Relaxed structures: Im-3m Na(111) on I41/amd BaCu2O2(100)

2 cells of Na(111) on 1 of BaCu2O2(100), with [10-1] along [010]; the film is strained by −2.1% and −3.8% in the plane and +2.1% along its normal. The learned potential PET-MAD placed the film on the substrate, for up to three pairs of terminations. DFT then relaxed up to 6 Å on each side of the interface, with the rest of the substrate held and the rest of the film rigid, and the same atoms of each slab alone.

The interface (Ba14Cu28Na20O28), relaxed in r2SCAN+rVV10:
90
Lattice="5.6927 0 0 0 10.027 0 0 0 44.8" pbc="T T F"
Cu 0.001 0.517 7.258
Ba 2.846 2.363 7.626
O 5.691 2.365 7.639
Ba 0.003 5.028 7.641
Cu 1.424 8.655 7.656
Cu 4.264 8.655 7.66
O 2.842 4.833 7.8
O 5.691 7.541 7.799
O 2.844 9.768 7.837
Cu 2.846 6.012 9.159
Cu 5.692 1.603 9.377
O 2.845 2.545 10.48
Cu 1.413 3.698 10.477
Cu 4.274 3.699 10.476
O 5.691 4.87 10.49
O 2.847 7.3 10.483
Ba 0 7.489 10.526
Ba 2.847 9.96 10.538
O 5.69 0.151 10.558
Cu 0 1.253 11.981
Cu 2.846 6.267 11.981
O 0 2.403 13.404
Ba 2.846 2.507 13.404
Ba 0 5.013 13.404
O 2.846 5.117 13.404
O 0 7.624 13.404
Cu 1.423 8.774 13.404
Cu 4.269 8.774 13.404
O 2.846 9.923 13.404
Cu 0 1.253 14.827
Cu 2.846 6.267 14.827
Ba 2.846 0 16.25
O 0 0.104 16.25
O 2.846 2.61 16.25
Cu 1.423 3.76 16.25
Cu 4.269 3.76 16.25
O 0 4.91 16.25
O 2.846 7.417 16.25
Ba 0 7.52 16.25
Cu 0 1.253 17.673
Cu 2.846 6.267 17.673
O 0 2.403 19.096
Ba 2.846 2.507 19.096
Ba 0 5.013 19.096
O 2.846 5.117 19.096
O 0 7.624 19.096
Cu 1.423 8.774 19.096
Cu 4.269 8.774 19.096
O 2.846 9.923 19.096
Cu 2.845 6.319 20.462
Cu 5.691 1.372 20.609
Cu 1.425 3.787 21.925
Cu 4.266 3.788 21.926
O 5.692 4.947 21.89
O 2.844 7.456 21.884
Ba 5.689 7.634 21.914
Ba 2.843 0.059 21.951
O 2.845 2.646 21.974
O 5.69 0.279 22.078
Cu 2.846 6.147 23.157
Cu 5.689 1.374 23.561
Ba 0.006 5.036 24.559
O 2.847 5.025 24.57
O 2.836 9.971 24.682
O 5.681 7.665 24.769
Cu 1.327 8.945 24.827
Cu 4.35 8.952 24.828
Ba 2.846 2.518 24.897
O 5.689 2.441 25.076
Na 2.865 6.664 26.045
Cu 5.686 0.739 26.147
Na 0.005 7.834 27.169
Na 2.837 9.933 27.232
Na 5.672 3.136 27.759
Na 2.811 5.242 29.029
Na 5.672 0.209 29.224
Na 2.822 2.001 30.245
Na 5.655 6.689 30.384
Na 2.813 8.561 31.277
Na 5.664 3.451 31.588
Na 5.661 0.15 32.668
Na 2.815 5.164 32.668
Na 2.814 1.831 33.949
Na 5.66 6.845 33.949
Na 5.66 3.509 35.234
Na 2.813 8.523 35.234
Na 5.663 0.188 36.228
Na 2.816 5.201 36.228
Na 2.814 1.879 37.535
Na 5.66 6.893 37.535

The strained slab of Im-3m Na(111) alone (Na20), relaxed in r2SCAN+rVV10:
20
Lattice="5.6927 0 0 0 10.027 0 0 0 24" pbc="T T F"
Na 2.798 1.935 6.556
Na 5.662 6.619 6.55
Na 2.811 8.52 7.779
Na 5.644 3.41 8.093
Na 2.81 5.191 8.846
Na 5.654 0.063 8.864
Na 2.808 1.818 10.187
Na 5.664 6.794 10.183
Na 2.813 8.519 11.439
Na 5.647 3.475 11.582
Na 5.661 0.167 12.582
Na 2.815 5.181 12.582
Na 2.814 1.848 13.863
Na 5.66 6.862 13.863
Na 5.66 3.526 15.148
Na 2.813 8.539 15.148
Na 5.663 0.204 16.142
Na 2.816 5.218 16.142
Na 2.814 1.896 17.45
Na 5.66 6.909 17.45
